Relaxed structures: P4/mmm NbRu(101) on P-6m2 WC(11-20)

5 cells of NbRu(101) on 5 of WC(11-20), with [12-1] along [1-10-2]; the film is strained by +3.2% and −0.3% in the plane and −1.8% along its normal. The learned potential PET-MAD placed the film on the substrate, for up to three pairs of terminations. DFT then relaxed up to 6 Å on each side of the interface, with the rest of the substrate held and the rest of the film rigid, and the same atoms of each slab alone.

The interface (40 C, 30 Nb, 30 Ru and 40 W atoms), relaxed in r2SCAN+rVV10:
140
Lattice="-5.6658 5.0315 0 -8.4986 -5.0315 0 0 0 38.4" pbc="T T F"
C -7.081 -4.07 7.614
W -8.499 -2.609 7.581
W -5.666 -2.609 7.581
C -9.914 0.961 7.614
C -7.081 0.961 7.614
C -4.248 0.961 7.614
C -1.415 0.961 7.614
W -8.499 2.423 7.581
W -5.666 2.423 7.581
W -2.833 2.423 7.581
W -8.498 -5.025 8.878
C -9.916 -1.667 8.91
C -7.083 -1.667 8.91
C -4.25 -1.667 8.91
W -11.331 0.006 8.878
W -8.498 0.006 8.878
W -5.665 0.006 8.878
W -2.832 0.006 8.878
C -7.083 3.365 8.91
C -4.25 3.365 8.91
W -11.331 -2.506 10.379
W -8.499 -2.506 10.379
W -5.666 -2.506 10.379
C -12.75 0.836 10.379
C -9.917 0.836 10.379
C -7.084 0.836 10.379
C -4.251 0.836 10.379
C -1.418 0.836 10.379
W -8.499 2.526 10.379
W -5.666 2.526 10.379
C -9.917 -1.681 11.828
C -7.084 -1.681 11.828
C -4.251 -1.681 11.828
W -11.33 0 11.824
W -8.498 0 11.824
W -5.665 0 11.824
W -2.832 0 11.824
W 0.001 0 11.824
C -7.084 3.351 11.828
C -4.251 3.351 11.828
C -7.081 -4.185 13.268
W -8.499 -2.514 13.285
W -5.665 -2.514 13.283
C -9.911 0.845 13.269
C -7.081 0.846 13.275
C -4.251 0.843 13.274
C -1.417 0.845 13.27
W -8.499 2.518 13.286
W -5.667 2.515 13.286
W -2.834 2.516 13.282
W -8.499 -5.03 14.711
C -9.914 -1.679 14.743
C -7.077 -1.672 14.743
C -4.248 -1.677 14.737
W -11.328 -0.005 14.706
W -8.496 0.001 14.722
W -5.67 0.01 14.729
W -2.836 0.003 14.716
C -4.248 3.344 14.74
C -7.086 3.356 14.746
W -11.335 -2.511 16.203
W -8.495 -2.515 16.209
W -5.66 -2.506 16.206
C -12.734 0.839 16.157
C -9.897 0.844 16.166
C -1.414 0.85 16.169
C -7.081 0.871 16.2
C -4.275 0.859 16.188
W -8.501 2.532 16.224
W -5.672 2.518 16.227
C -4.259 -1.558 17.493
W -5.627 4.996 17.548
W -11.318 -0.009 17.551
W -8.479 -0.031 17.587
W -5.69 -0.011 17.621
W -2.845 0.021 17.563
C -4.193 3.359 17.62
C -7.065 3.481 17.648
C -7.123 -1.663 17.655
C -9.924 -1.638 17.684
Nb -8.735 -2.97 19.06
Ru -2.899 2.546 19.148
Nb -10.162 2.308 19.166
Nb -5.519 2.835 19.301
Ru -1.973 -0.791 19.747
Ru -7.566 1.34 19.729
Ru -6.821 -1.417 19.798
Nb -9.789 -0.523 19.865
Ru -12.368 0.406 19.861
Nb -4.487 0.329 20.057
Nb -12.233 -1.41 21.736
Ru -0.331 -0.162 21.705
Nb -7.075 -3.158 21.808
Ru -9.466 -2.194 21.802
Nb -7.683 -0.032 21.818
Nb -8.399 2.964 21.759
Nb -2.809 0.87 21.985
Ru -5.735 1.822 22.013
Ru -5.192 -1.216 22.116
Ru -10.339 0.812 22.056
Nb -6.215 3.532 23.944
Nb -9.568 -3.716 24.024
Nb -10.109 -0.879 24.042
Nb -4.991 -2.766 24.14
Ru -7.496 -1.686 24.137
Ru -12.587 0.304 24.112
Nb -5.589 0.388 24.112
Ru -8.139 1.341 24.141
Ru -3.161 -0.725 24.259
Ru -3.753 2.318 24.253
Nb -7.312 -3.205 26.333
Ru -9.861 -2.199 26.333
Nb -12.411 -1.193 26.333
Ru -5.329 -1.193 26.333
Nb -7.878 -0.187 26.333
Ru -0.796 -0.187 26.333
Ru -10.428 0.82 26.333
Nb -3.346 0.82 26.333
Ru -5.895 1.826 26.333
Nb -8.445 2.832 26.333
Nb -9.623 -3.713 28.561
Nb -5.091 -2.707 28.561
Ru -7.645 -1.708 28.612
Nb -10.19 -0.694 28.561
Ru -3.112 -0.701 28.612
Ru -12.744 0.305 28.612
Nb -5.657 0.312 28.561
Ru -8.211 1.311 28.612
Ru -3.679 2.317 28.612
Nb -6.224 3.331 28.561
Ru -9.913 -2.204 30.59
Ru -5.38 -1.198 30.59
Ru -0.847 -0.192 30.59
Ru -10.479 0.815 30.59
Ru -5.947 1.821 30.59
Nb -7.361 -3.204 30.802
Nb -12.46 -1.191 30.802
Nb -7.928 -0.185 30.802
Nb -3.395 0.821 30.802
Nb -8.494 2.834 30.802

The strained slab of P4/mmm NbRu(101) alone (30 Nb and 30 Ru atoms), relaxed in r2SCAN+rVV10:
60
Lattice="-5.6658 5.0315 0 -8.4986 -5.0315 0 0 0 25.6" pbc="T T F"
Nb -5.018 0.364 7.165
Nb -10.06 2.396 7.223
Nb -5.552 3.419 7.174
Nb -8.913 -3.6 7.295
Nb -9.454 -0.591 7.277
Ru -2.385 -0.638 7.414
Ru -2.975 2.421 7.404
Ru -12.091 0.435 7.471
Ru -7.461 1.382 7.464
Ru -6.968 -1.608 7.553
Ru -4.568 -1.07 9.332
Ru -5.179 1.958 9.301
Nb -11.835 -1.047 9.423
Nb -2.772 0.898 9.396
Ru -9.687 0.964 9.358
Ru -9.287 -2.074 9.494
Ru -0.223 -0.081 9.458
Nb -7.758 2.85 9.508
Nb -6.615 -3.112 9.638
Nb -7.129 -0.151 9.659
Ru -2.52 -0.614 11.605
Ru -3.127 2.437 11.579
Nb -9.291 -3.672 11.721
Nb -4.781 -2.449 11.685
Nb -9.967 -0.42 11.662
Nb -5.187 0.36 11.743
Nb -5.738 3.173 11.738
Ru -12.53 0.344 11.803
Ru -7.929 1.356 11.818
Ru -7.526 -1.678 11.868
Nb -7.308 -3.173 13.947
Ru -9.857 -2.166 13.947
Nb -12.407 -1.16 13.947
Ru -5.325 -1.16 13.947
Nb -7.874 -0.154 13.947
Ru -0.792 -0.154 13.947
Ru -10.424 0.853 13.947
Nb -3.342 0.853 13.947
Ru -5.891 1.859 13.947
Nb -8.441 2.865 13.947
Nb -9.619 -3.68 16.176
Nb -5.087 -2.674 16.176
Ru -7.641 -1.675 16.227
Nb -10.186 -0.661 16.176
Ru -3.108 -0.668 16.227
Ru -12.74 0.338 16.227
Nb -5.653 0.345 16.176
Ru -8.207 1.344 16.227
Ru -3.675 2.35 16.227
Nb -6.22 3.364 16.176
Ru -9.909 -2.171 18.205
Ru -5.376 -1.165 18.205
Ru -0.843 -0.159 18.205
Ru -10.475 0.848 18.205
Ru -5.943 1.854 18.205
Nb -7.357 -3.171 18.417
Nb -12.456 -1.158 18.417
Nb -7.924 -0.152 18.417
Nb -3.391 0.854 18.417
Nb -8.49 2.867 18.417
